Monoclinic KRb3Li2Bi2 from first principles

This crystal was modelled from Rb2AuBi (Cmcm; itself a constructed crystal) by replacing Au by Li, then replacing 25% of the Rb by K in an ordered pattern.

Method
The geometry is from HSE06 (420 eV cutoff) under symmetry constraints. Values from r2SCAN, the machine-learned potential MACE-MPA-0 and the hybrid HISS follow a separate relaxation.

Computing times, on virtual CPUs of a shared AMD EPYC server
Method | k-points | One run
HSE06 | 4×4×4 | 1.9 min on 2 CPUs
r2SCAN | 4×4×4 | 90 s on 1 CPU
HISS | 3×3×3 | 1.7 min on 1 CPU
MACE-MPA-0 | n/a | under 1 s on 1 CPU
One run is the wall time to compute the 8-atom cell from scratch, at fixed geometry with those k-points, plus any analysis of its bands, orbitals and charges, which differs between methods. Semilocal runs correct the energies, forces and stresses of HISS for a coarse k-mesh, and a single run's time leaves them out.

Spin-orbit coupling is left out of the properties listed below, though the crystal holds Bi. HISS is a doubly range-separated hybrid on PBE, with exact exchange only at middle range.

Properties
Property | HSE06 | r2SCAN | MACE-MPA-0 | HISS
Band gap (eV) | 0.80 | 0.77 | n/a | 1.01
Formation energy (eV/atom) | −0.478 | −0.546 | −0.391 | n/a
Volume per atom (Å³) | 40.63 | 40.53 | 40.86 | 40.54
Bulk modulus (GPa) | n/a | n/a | 12 | 13
Harmonic-mean electron mass (m_e) | n/a | 0.143 | n/a | 0.150
Harmonic-mean hole mass (m_e) | n/a | n/a | n/a | 1.97
Shear modulus (GPa) | n/a | n/a | 7 | 7

In HSE06 the gap is indirect. PBEsol in a DFT program disagrees on the band gap, giving 0.39 eV.

Stability
At 0 K, HSE06 finds no imaginary vibration at the zone centre.

Structure
The crystal is monoclinic (Pm). Its primitive cell in extended XYZ format, in Å:
8
Lattice="1.5924 -6.8351 0 7.2388 0.0352 0 0 0 6.5613" pbc="T T T"
K 5.082 -5.479 1.64
Rb 3.737 -1.326 4.921
Rb 6.693 -3.659 4.921
Rb 2.13 -3.16 1.64
Li 1.602 -6.833 6.561
Li 1.602 -6.833 3.281
Bi 5.797 -1.623 1.64
Bi 3.035 -5.156 4.921